Relaxed structures from a DFT study of Al on Hf's site in a stack of monoclinic HfO2(010) between Mo(110) electrodes with 5.6 more O per nm²

They can include metastable forms and reference structures, such as a clean host or a free molecule. Learned potentials proposed many of the starting structures, and made any amorphous part.

A periodic cell (AlHf55Mo75O124), relaxed in r2SCAN:
255
Lattice="10.59 0 0 -1.6816 10.0883 0 -0.1836 -0.7258 30.254" pbc="T T T"
Mo 4.984 2.501 0.039
Mo 7.859 5.655 0
Mo 8.126 8.353 0.037
Mo 7.567 0.506 0.088
Mo 7.636 3.099 0.08
Mo -0.203 3.838 0.116
Mo -0.067 6.465 0.064
Mo 0.213 9.114 0.097
Mo 0.777 0.05 2.145
Mo 6.182 1.397 2.145
Mo 3.754 3.447 2.13
Mo 3.997 6.131 2.118
Mo 4.229 8.798 2.111
Mo 6.992 9.504 2.14
Mo 3.488 0.732 2.166
Mo 8.964 2.101 2.233
Mo 1.028 2.726 2.169
Mo 6.452 4.116 2.239
Mo 9.138 4.785 2.241
Mo 1.299 5.455 2.215
Mo 6.665 6.797 2.205
Mo -1.175 7.43 2.214
Mo 1.532 8.109 2.2
Mo 7.42 0.417 4.382
Mo 10.116 1.079 4.393
Mo 2.255 1.757 4.378
Mo 4.953 2.428 4.368
Mo 7.669 3.109 4.386
Mo -0.196 3.775 4.428
Mo 2.518 4.467 4.383
Mo 5.196 5.114 4.401
Mo 7.931 5.788 4.429
Mo 0.052 6.454 4.435
Mo 2.778 7.149 4.401
Mo 5.483 7.807 4.384
Mo 8.2 8.484 4.423
Mo 0.308 9.144 4.411
Mo 3.032 9.819 4.362
Mo 6.211 1.393 6.515
Mo 1.068 2.775 6.544
Mo 0.78 0.044 6.649
Mo 3.505 0.757 6.586
Mo 8.925 2.073 6.614
Mo 3.733 3.447 6.646
Mo 6.411 4.099 6.568
Mo 9.172 4.783 6.631
Mo 6.681 6.786 6.619
Mo 1.532 8.144 6.625
Mo 4.256 8.824 6.613
Mo 6.964 9.453 6.625
Mo 1.278 5.469 6.665
Mo 3.975 6.14 6.66
Mo -1.191 7.436 6.683
Mo 3.067 9.848 8.641
Mo 10.211 1.3 8.684
Mo 5.035 2.375 8.727
Mo 7.581 2.948 8.707
Mo 7.868 5.638 8.746
Mo 0.268 9.201 8.736
Mo 7.416 0.395 8.844
Mo 2.251 1.733 8.796
Mo 2.413 4.316 8.825
Mo 5.282 5.117 8.846
Mo -0.2 3.912 8.871
Mo 2.71 7.237 8.895
Mo 5.459 7.777 8.866
Mo 8.012 8.437 8.91
Mo 0.082 6.552 8.954
O 9.33 0.094 9.989
O 3.55 5.454 10.067
O 9.418 5.427 10.216
O -0.905 8.143 10.208
O -0.255 2.534 10.545
O 2.385 2.908 10.543
O 4.075 7.904 10.537
O 2.139 0.255 10.621
O 6.519 5.256 10.612
O 1.379 7.106 10.645
O 6.812 7.853 10.585
O 4.995 2.769 10.7
O 7.748 2.929 10.699
O 7.021 0.351 10.934
Hf 3.638 1.476 11.538
Hf 8.797 1.407 11.562
Hf 8.035 6.407 11.572
Hf 2.922 6.433 11.767
Hf 0.293 8.677 11.916
Hf 0.962 3.421 11.991
Hf 6.321 3.616 12.013
Hf 5.473 8.73 12.006
O 2.068 9.702 12.491
O 2.61 4.67 12.643
O 7.192 9.771 12.702
O 7.959 4.781 12.761
O -1.182 7.351 12.876
O -0.418 2.23 13.062
O 2.248 2.179 13.056
O 4.886 2.28 13.129
O 6.757 7.291 13.129
O 4.123 7.372 13.101
O 7.544 2.283 13.178
O 1.485 7.342 13.168
O 0.058 4.734 13.322
O 5.295 4.811 13.357
O -0.657 9.751 13.402
O 6.292 -0.313 13.569
Hf 8.166 8.693 14.109
Hf 3.677 3.679 14.156
Hf 8.973 3.667 14.16
Hf 2.869 8.755 14.187
Hf 0.968 1.352 14.607
Hf 6.264 1.422 14.63
Hf 0.158 6.422 14.553
Hf 5.473 6.448 14.62
O 4.491 0.387 15.237
O 3.707 5.409 15.24
O 9.032 5.389 15.249
O 9.841 0.331 15.255
O 2.392 2.778 15.584
O -1.049 7.817 15.629
O 1.586 7.838 15.642
O 6.89 7.839 15.621
O -0.24 2.793 15.682
O 5.036 2.829 15.73
O 7.709 2.796 15.679
O 4.23 7.843 15.713
O 1.077 5.377 16.013
O 1.879 0.344 16.081
O 7.167 0.38 16.124
O 6.372 5.358 16.054
Hf 2.801 6.448 16.744
Hf 8.081 6.433 16.732
Hf 3.623 1.426 16.763
Hf 8.921 1.403 16.769
Hf 6.358 3.606 17.249
Hf 1.04 3.67 17.173
Hf 0.213 8.684 17.151
Hf 5.498 8.732 17.204
O 3.623 -0.339 17.809
O 8.937 -0.336 17.827
O 2.796 4.699 17.822
O 8.082 4.696 17.836
O 4.932 2.217 18.227
O -0.382 2.282 18.199
O -1.216 7.328 18.176
O 4.076 7.326 18.215
O 2.272 2.283 18.275
O 1.432 7.307 18.276
O 6.731 7.313 18.277
O 7.503 2.248 18.463
O 0.143 4.733 18.641
O 5.43 4.737 18.644
O 1.003 -0.337 18.652
O 6.266 -0.307 18.665
Hf 3.752 3.657 19.328
Hf 8.981 3.671 19.349
Hf 2.859 8.723 19.304
Hf 8.165 8.72 19.313
Al 6.136 1.252 19.66
Hf 1.02 1.394 19.746
Hf 0.15 6.453 19.757
Hf 5.441 6.472 19.753
O 4.578 0.359 20.382
O 9.877 0.367 20.408
O 3.726 5.398 20.436
O 9 5.463 20.399
O 5.204 2.723 20.77
O -0.144 2.802 20.831
O 2.498 2.805 20.812
O 1.579 7.863 20.792
O 6.859 7.896 20.774
O -1.064 7.874 20.872
O 4.218 7.853 20.876
O 7.891 3.022 20.951
O 7.164 0.499 21.124
O 1.946 0.374 21.238
O 1.078 5.409 21.233
O 6.359 5.439 21.228
Hf 8.924 1.475 21.831
Hf 3.716 1.407 21.859
Hf 2.8 6.483 21.907
Hf 8.069 6.497 21.897
Hf 1.085 3.657 22.326
Hf 6.38 3.656 22.253
Hf 0.226 8.733 22.328
Hf 5.483 8.848 22.26
O 3.64 -0.295 23.035
O 8.892 -0.244 22.991
O 2.787 4.754 23.012
O 8.056 4.815 23.038
O 4.931 2.309 23.345
O -0.352 2.3 23.359
O 7.579 2.311 23.445
O 1.42 7.348 23.43
O -1.232 7.375 23.395
O 4.049 7.375 23.422
O 6.688 7.407 23.405
O 2.298 2.297 23.486
O 1.002 -0.286 23.832
O 6.243 -0.266 23.798
O 0.149 4.747 23.789
O 5.428 4.747 23.795
Hf 8.991 3.712 24.426
Hf 8.146 8.792 24.427
Hf 3.71 3.7 24.453
Hf 2.868 8.778 24.513
Hf 6.273 1.473 24.891
Hf 0.152 6.45 24.886
Hf 5.45 6.468 24.873
Hf 1.021 1.421 24.954
O 3.732 5.377 25.63
O 9.024 5.428 25.593
O 9.938 0.339 25.677
O 4.607 0.378 25.736
O 7.683 2.896 25.902
O 1.597 7.82 25.92
O 6.931 7.89 25.896
O -0.266 2.827 25.975
O 5.078 2.842 26
O 2.376 2.897 26.006
O -1.031 7.87 26.088
O 4.251 7.792 26.177
O 7.292 0.361 26.261
O 1.039 5.426 26.423
O 6.399 5.5 26.393
O 2.083 0.38 26.464
Hf 8.882 1.538 27.026
Hf 3.686 1.68 27.13
Hf 2.787 6.386 27.1
Hf 8.147 6.518 27.088
Hf 5.682 8.773 27.346
Hf 0.293 8.671 27.396
Hf 0.897 3.619 27.535
Hf 6.419 3.762 27.482
O 8.062 4.862 28.233
O 7.396 2.216 28.326
O 8.698 -0.072 28.392
O -0.446 2.256 28.48
O 2.173 2.358 28.524
O 4.734 3.074 28.499
O 2.141 4.957 28.532
O 6.798 7.403 28.483
O 1.953 7.813 28.463
O -0.898 7.219 28.674
O 3.94 0.5 28.844
O 4.215 6.079 28.83
O 1.116 -0.266 28.924
O 4.501 8.802 29.026
Mo 9.931 0.392 30.065
Mo 2.138 1.013 30.194
Mo 2.181 3.68 30.222
Mo 5.013 4.479 30.165
Mo 2.484 6.356 30.155
Mo 5.396 7.087 30.163
Mo 2.675 9.015 30.185

A periodic cell (Hf56Mo75O124), relaxed in HSE06:
255
Lattice="10.59 0 0 -1.6816 10.0883 0 -0.1836 -0.7258 30.254" pbc="T T T"
Mo 7.858 5.653 0.033
Mo 7.588 0.498 0.118
Mo 4.969 2.494 0.079
Mo 7.634 3.086 0.109
Mo -0.063 6.477 0.099
Mo 8.104 8.328 0.084
Mo 0.179 9.128 0.144
Mo -0.183 3.834 0.151
Mo 3.753 3.439 2.143
Mo 3.999 6.119 2.132
Mo 4.22 8.791 2.121
Mo 0.775 0.046 2.166
Mo 3.479 0.72 2.178
Mo 6.174 1.387 2.153
Mo 8.96 2.09 2.248
Mo 1.017 2.713 2.192
Mo 9.137 4.776 2.245
Mo 1.298 5.452 2.233
Mo 6.659 6.782 2.231
Mo -1.175 7.414 2.228
Mo 1.525 8.098 2.218
Mo 6.99 9.495 2.151
Mo 6.457 4.101 2.254
Mo 7.413 0.41 4.389
Mo 10.104 1.072 4.395
Mo 2.252 1.754 4.387
Mo 4.95 2.42 4.369
Mo 7.664 3.106 4.379
Mo -0.199 3.763 4.43
Mo 2.515 4.465 4.384
Mo 5.191 5.103 4.402
Mo 7.931 5.778 4.429
Mo 0.048 6.445 4.432
Mo 2.779 7.149 4.402
Mo 5.482 7.795 4.385
Mo 8.2 8.477 4.431
Mo 0.303 9.133 4.417
Mo 3.028 9.811 4.358
Mo 6.21 1.387 6.5
Mo 1.069 2.764 6.532
Mo 3.51 0.75 6.582
Mo 8.92 2.069 6.602
Mo 3.737 3.438 6.636
Mo 6.411 4.093 6.556
Mo 9.177 4.779 6.619
Mo 1.286 5.457 6.644
Mo 6.677 6.78 6.604
Mo 1.529 8.14 6.614
Mo 4.247 8.825 6.609
Mo 6.961 9.447 6.616
Mo 0.776 0.039 6.65
Mo 3.978 6.129 6.652
Mo -1.192 7.429 6.669
Mo 3.073 9.845 8.615
Mo 10.183 1.306 8.654
Mo 5.041 2.374 8.7
Mo 7.582 2.944 8.679
Mo 7.868 5.631 8.713
Mo 0.267 9.201 8.699
Mo 7.42 0.408 8.812
Mo 2.253 1.743 8.762
Mo -0.204 3.908 8.828
Mo 2.434 4.306 8.79
Mo 5.283 5.106 8.817
Mo 5.473 7.772 8.83
Mo 0.084 6.561 8.922
Mo 2.701 7.234 8.864
Mo 7.996 8.434 8.883
O 9.313 0.083 9.944
O 3.556 5.465 10.023
O 9.426 5.43 10.163
O -0.901 8.138 10.16
O -0.255 2.531 10.511
O 2.383 2.912 10.517
O 4.069 7.917 10.492
O 2.142 0.257 10.59
O 6.533 5.269 10.57
O 1.375 7.106 10.618
O 6.804 7.861 10.556
O 4.994 2.784 10.668
O 7.747 2.947 10.67
O 7.024 0.366 10.905
Hf 8.791 1.418 11.505
Hf 3.634 1.485 11.479
Hf 8.043 6.419 11.506
Hf 2.926 6.448 11.713
Hf 0.96 3.437 11.938
Hf 0.301 8.683 11.865
Hf 6.325 3.631 11.963
Hf 5.475 8.748 11.951
O 2.058 9.72 12.471
O 2.607 4.69 12.608
O 8.871 -0.301 12.669
O 7.958 4.803 12.724
O -1.18 7.369 12.842
O 2.245 2.207 13.029
O -0.414 2.253 13.031
O 4.884 2.3 13.1
O 7.543 2.301 13.136
O 6.759 7.311 13.097
O 1.489 7.362 13.146
O 4.121 7.39 13.067
O 0.059 4.75 13.295
O 5.29 4.825 13.328
O -0.655 9.76 13.372
O 6.283 -0.303 13.539
Hf 3.671 3.698 14.106
Hf 8.972 3.692 14.103
Hf 8.172 8.709 14.054
Hf 2.866 8.777 14.146
Hf 0.159 6.435 14.517
Hf 0.973 1.361 14.559
Hf 6.264 1.435 14.583
Hf 5.465 6.471 14.561
O 9.859 0.335 15.216
O 4.502 0.4 15.227
O 3.714 5.421 15.219
O 9.037 5.405 15.223
O 2.398 2.789 15.565
O 7.711 2.813 15.62
O -1.04 7.827 15.618
O 1.593 7.856 15.633
O 6.895 7.856 15.599
O -0.235 2.793 15.661
O 5.04 2.838 15.703
O 4.237 7.848 15.69
O 1.082 5.397 15.994
O 6.38 5.4 16.023
O 1.89 0.364 16.067
O 7.182 0.39 16.095
Hf 3.62 1.439 16.736
Hf 8.935 1.415 16.707
Hf 2.804 6.468 16.713
Hf 8.104 6.467 16.698
Hf 1.046 3.679 17.134
Hf 0.224 8.707 17.14
Hf 6.353 3.681 17.158
Hf 5.522 8.728 17.155
O 3.633 -0.313 17.823
O 8.94 -0.315 17.817
O 2.784 4.723 17.805
O 8.085 4.737 17.816
O -0.374 2.296 18.189
O 4.918 2.293 18.212
O -1.209 7.347 18.17
O 4.08 7.341 18.204
O 2.264 2.303 18.265
O 7.571 2.299 18.277
O 1.436 7.332 18.279
O 6.734 7.337 18.27
O 0.142 4.734 18.63
O 5.433 4.737 18.648
O 0.999 -0.325 18.66
O 6.289 -0.327 18.671
Hf 3.702 3.696 19.315
Hf 8.999 3.687 19.303
Hf 2.862 8.728 19.314
Hf 8.165 8.727 19.308
Hf 0.991 1.409 19.746
Hf 5.443 6.473 19.747
Hf 6.292 1.417 19.752
Hf 0.156 6.456 19.753
O 4.556 0.367 20.429
O 9.851 0.372 20.415
O 3.707 5.424 20.415
O 9.006 5.425 20.403
O 2.428 2.798 20.795
O 7.721 2.81 20.784
O 1.584 7.855 20.798
O 6.875 7.862 20.788
O -0.222 2.806 20.866
O 5.07 2.806 20.871
O -1.061 7.846 20.873
O 4.229 7.844 20.898
O 1.071 5.411 21.244
O 6.361 5.425 21.237
O 1.908 0.373 21.26
O 7.207 0.376 21.256
Hf 3.642 1.415 21.913
Hf 8.94 1.431 21.91
Hf 2.796 6.474 21.928
Hf 8.089 6.478 21.904
Hf 1.066 3.662 22.344
Hf 6.356 3.689 22.329
Hf 0.227 8.721 22.352
Hf 5.506 8.73 22.358
O 8.931 -0.298 23.035
O 2.795 4.729 23.011
O 8.09 4.741 22.987
O 3.632 -0.303 23.057
O -0.356 2.283 23.394
O 4.922 2.291 23.386
O 7.573 2.302 23.432
O 1.431 7.339 23.449
O 6.721 7.343 23.45
O -1.214 7.359 23.401
O 4.066 7.354 23.444
O 2.282 2.291 23.491
O 6.256 -0.304 23.84
O 0.156 4.73 23.822
O 5.436 4.729 23.833
O 1.024 -0.311 23.875
Hf 3.7 3.678 24.494
Hf 9.003 3.698 24.474
Hf 8.185 8.758 24.492
Hf 2.87 8.767 24.551
Hf 6.271 1.446 24.929
Hf 0.165 6.435 24.931
Hf 5.454 6.448 24.948
Hf 1.034 1.394 25.015
O 3.738 5.36 25.65
O 9.018 5.425 25.599
O 9.959 0.32 25.712
O 4.617 0.362 25.759
O 7.684 2.865 25.909
O 1.604 7.794 25.947
O 6.932 7.87 25.934
O -0.266 2.807 26.023
O 5.078 2.82 26.034
O 2.387 2.86 26.011
O -1.015 7.845 26.125
O 4.259 7.766 26.206
O 7.298 0.34 26.291
O 6.409 5.474 26.429
O 2.097 0.353 26.504
O 1.036 5.406 26.464
Hf 8.878 1.514 27.068
Hf 2.791 6.355 27.147
Hf 8.149 6.503 27.146
Hf 3.679 1.672 27.18
Hf 5.68 8.76 27.403
Hf 6.414 3.744 27.543
Hf 0.313 8.643 27.471
Hf 0.863 3.621 27.627
O 8.057 4.847 28.264
O 8.688 -0.092 28.42
O 7.408 2.211 28.351
O -0.452 2.198 28.54
O 2.165 2.351 28.544
O 4.728 3.051 28.535
O 6.8 7.391 28.512
O 2.005 7.788 28.475
O 2.163 4.933 28.562
O -0.881 7.218 28.705
O 3.915 0.489 28.898
O 4.221 6.053 28.882
O 1.12 -0.273 28.963
O 4.509 8.788 29.079
Mo 9.926 0.399 30.08
Mo 2.145 1.012 30.216
Mo 2.163 3.662 30.248
Mo 5.016 4.479 30.197
Mo 2.476 6.353 30.175
Mo 5.403 7.07 30.199
Mo 2.664 8.995 30.214

A periodic cell (AlHf55Mo75O124), relaxed in HSE06:
255
Lattice="10.59 0 0 -1.6816 10.0883 0 -0.1836 -0.7258 30.254" pbc="T T T"
Mo 7.864 5.667 0.026
Mo 7.598 0.512 0.106
Mo 4.981 2.508 0.072
Mo 7.641 3.097 0.101
Mo -0.168 3.839 0.148
Mo -0.057 6.488 0.095
Mo 8.115 8.33 0.062
Mo 0.205 9.134 0.136
Mo 3.761 3.448 2.138
Mo 4.009 6.127 2.128
Mo 4.228 8.8 2.12
Mo 7.001 9.504 2.142
Mo 0.785 0.05 2.152
Mo 3.494 0.732 2.179
Mo 6.184 1.397 2.153
Mo 8.971 2.097 2.245
Mo 1.026 2.724 2.189
Mo 9.147 4.783 2.241
Mo 1.308 5.46 2.233
Mo 6.667 6.793 2.226
Mo -1.164 7.422 2.222
Mo 1.538 8.105 2.216
Mo 6.467 4.109 2.252
Mo 7.422 0.415 4.39
Mo 10.112 1.079 4.396
Mo 2.259 1.758 4.387
Mo 4.961 2.427 4.37
Mo 7.674 3.114 4.379
Mo -0.191 3.769 4.429
Mo 2.522 4.471 4.385
Mo 5.199 5.107 4.402
Mo 7.94 5.785 4.429
Mo 0.054 6.449 4.433
Mo 2.788 7.156 4.405
Mo 5.493 7.802 4.381
Mo 8.21 8.485 4.427
Mo 0.311 9.139 4.414
Mo 3.037 9.816 4.358
Mo 6.218 1.392 6.501
Mo 1.074 2.768 6.535
Mo 3.517 0.756 6.583
Mo 8.93 2.075 6.607
Mo 3.744 3.442 6.642
Mo 6.419 4.097 6.561
Mo 9.18 4.785 6.626
Mo 1.293 5.459 6.643
Mo 6.684 6.781 6.599
Mo 1.539 8.145 6.618
Mo 4.257 8.83 6.617
Mo 6.967 9.448 6.622
Mo 0.785 0.044 6.652
Mo 3.985 6.133 6.65
Mo -1.184 7.434 6.667
Mo 3.087 9.844 8.619
Mo 10.191 1.31 8.664
Mo 5.049 2.37 8.709
Mo 7.58 2.94 8.698
Mo 7.875 5.641 8.721
Mo 0.278 9.204 8.702
Mo 7.443 0.416 8.817
Mo 2.26 1.742 8.77
Mo -0.198 3.912 8.838
Mo 2.432 4.312 8.794
Mo 5.287 5.123 8.826
Mo 5.48 7.753 8.847
Mo 0.086 6.568 8.931
Mo 2.707 7.229 8.869
Mo 8.004 8.431 8.888
O 9.321 0.081 9.948
O 3.555 5.467 10.029
O -0.882 8.146 10.143
O 9.422 5.44 10.167
O -0.261 2.532 10.513
O 2.378 2.914 10.517
O 4.065 7.926 10.476
O 2.146 0.255 10.588
O 6.528 5.254 10.573
O 1.381 7.102 10.61
O 6.804 7.851 10.558
O 4.99 2.763 10.674
O 7.739 2.935 10.683
O 7.03 0.352 10.899
Hf 8.788 1.409 11.526
Hf 3.621 1.483 11.508
Hf 8.022 6.398 11.547
Hf 2.916 6.435 11.733
Hf 0.29 8.683 11.885
Hf 0.951 3.428 11.958
Hf 6.313 3.613 11.989
Hf 5.471 8.74 11.973
O 2.048 9.712 12.478
O 2.595 4.68 12.617
O 7.945 4.782 12.741
O 7.179 9.776 12.68
O -1.191 7.363 12.836
O -0.425 2.241 13.036
O 2.235 2.194 13.032
O 4.876 2.29 13.107
O 1.478 7.35 13.142
O 6.751 7.298 13.104
O 4.118 7.38 13.063
O 7.534 2.29 13.159
O 0.045 4.734 13.302
O 5.28 4.814 13.332
O -0.67 9.754 13.375
O 6.275 -0.31 13.54
Hf 3.669 3.685 14.136
Hf 8.967 3.668 14.143
Hf 8.162 8.697 14.084
Hf 2.864 8.757 14.165
Hf 0.154 6.419 14.535
Hf 0.961 1.352 14.585
Hf 6.256 1.42 14.612
Hf 5.466 6.446 14.6
O 9.843 0.328 15.24
O 4.495 0.383 15.229
O 3.706 5.41 15.225
O 9.033 5.388 15.235
O 2.387 2.772 15.569
O -1.052 7.811 15.61
O 1.583 7.831 15.627
O 6.887 7.83 15.604
O -0.244 2.784 15.668
O 5.032 2.822 15.714
O 7.705 2.789 15.667
O 4.228 7.835 15.695
O 1.075 5.377 15.999
O 6.371 5.358 16.038
O 1.879 0.343 16.061
O 7.17 0.377 16.104
Hf 2.794 6.447 16.735
Hf 8.074 6.431 16.72
Hf 3.614 1.424 16.751
Hf 8.915 1.399 16.757
Hf 0.207 8.687 17.14
Hf 6.35 3.608 17.239
Hf 1.033 3.672 17.164
Hf 5.492 8.735 17.193
O 3.608 -0.337 17.807
O 8.924 -0.336 17.823
O 2.782 4.701 17.818
O 8.07 4.696 17.831
O 4.915 2.23 18.217
O -0.394 2.288 18.194
O -1.224 7.335 18.168
O 4.069 7.336 18.207
O 2.26 2.288 18.269
O 1.424 7.314 18.27
O 6.722 7.32 18.272
O 7.49 2.255 18.458
O 0.989 -0.336 18.644
O 0.131 4.732 18.636
O 5.416 4.739 18.637
O 6.254 -0.303 18.659
Hf 3.747 3.657 19.326
Hf 8.973 3.673 19.348
Hf 2.854 8.728 19.302
Hf 8.161 8.722 19.312
Al 6.135 1.247 19.666
Hf 1.012 1.391 19.747
Hf 0.145 6.449 19.757
Hf 5.435 6.467 19.753
O 4.581 0.36 20.386
O 9.877 0.366 20.414
O 3.727 5.398 20.439
O 9.002 5.461 20.404
O 5.195 2.72 20.778
O -0.148 2.792 20.84
O 2.493 2.797 20.814
O 1.577 7.855 20.796
O 6.856 7.888 20.78
O 4.216 7.847 20.88
O -1.067 7.865 20.879
O 7.891 3.015 20.959
O 7.166 0.495 21.131
O 1.948 0.371 21.24
O 1.079 5.408 21.236
O 6.363 5.437 21.23
Hf 8.922 1.473 21.843
Hf 3.711 1.404 21.866
Hf 2.795 6.478 21.914
Hf 8.066 6.492 21.907
Hf 1.081 3.658 22.338
Hf 6.38 3.655 22.261
Hf 0.224 8.733 22.338
Hf 5.482 8.844 22.268
O 3.632 -0.296 23.047
O 8.885 -0.248 23.003
O 2.779 4.751 23.023
O 8.05 4.812 23.052
O -0.357 2.306 23.379
O 4.927 2.31 23.358
O -1.235 7.381 23.413
O 1.415 7.353 23.447
O 4.045 7.379 23.434
O 6.687 7.409 23.419
O 2.29 2.303 23.5
O 7.575 2.315 23.459
O 0.997 -0.288 23.849
O 6.236 -0.269 23.812
O 0.143 4.746 23.806
O 5.419 4.744 23.803
Hf 8.988 3.711 24.447
Hf 8.143 8.795 24.444
Hf 3.708 3.697 24.466
Hf 2.864 8.778 24.528
Hf 6.27 1.468 24.909
Hf 0.15 6.444 24.912
Hf 5.445 6.463 24.886
Hf 1.02 1.415 24.979
O 3.736 5.372 25.645
O 9.028 5.425 25.617
O 9.941 0.338 25.696
O 4.611 0.375 25.758
O 7.681 2.885 25.923
O 1.6 7.809 25.945
O 6.929 7.887 25.917
O -0.268 2.818 26.014
O 5.073 2.833 26.025
O 2.379 2.878 26.026
O -1.026 7.855 26.136
O 4.255 7.779 26.199
O 7.291 0.36 26.289
O 6.403 5.494 26.406
O 2.09 0.366 26.494
O 1.041 5.419 26.453
Hf 8.879 1.531 27.057
Hf 2.791 6.373 27.123
Hf 8.131 6.511 27.11
Hf 3.681 1.678 27.158
Hf 0.306 8.659 27.436
Hf 5.677 8.77 27.375
Hf 6.414 3.76 27.512
Hf 0.889 3.619 27.58
O 8.039 4.872 28.267
O 8.685 -0.075 28.42
O 7.414 2.237 28.357
O -0.438 2.213 28.53
O 4.739 3.064 28.533
O 6.798 7.409 28.508
O 1.992 7.8 28.485
O 2.174 2.361 28.552
O 2.164 4.946 28.554
O -0.882 7.228 28.744
O 3.921 0.506 28.902
O 4.225 6.062 28.883
O 1.138 -0.268 28.962
O 4.518 8.796 29.074
Mo 9.933 0.412 30.071
Mo 2.16 1.021 30.208
Mo 2.162 3.677 30.234
Mo 5.017 4.497 30.196
Mo 2.48 6.364 30.164
Mo 5.412 7.085 30.187
Mo 2.678 9.01 30.21
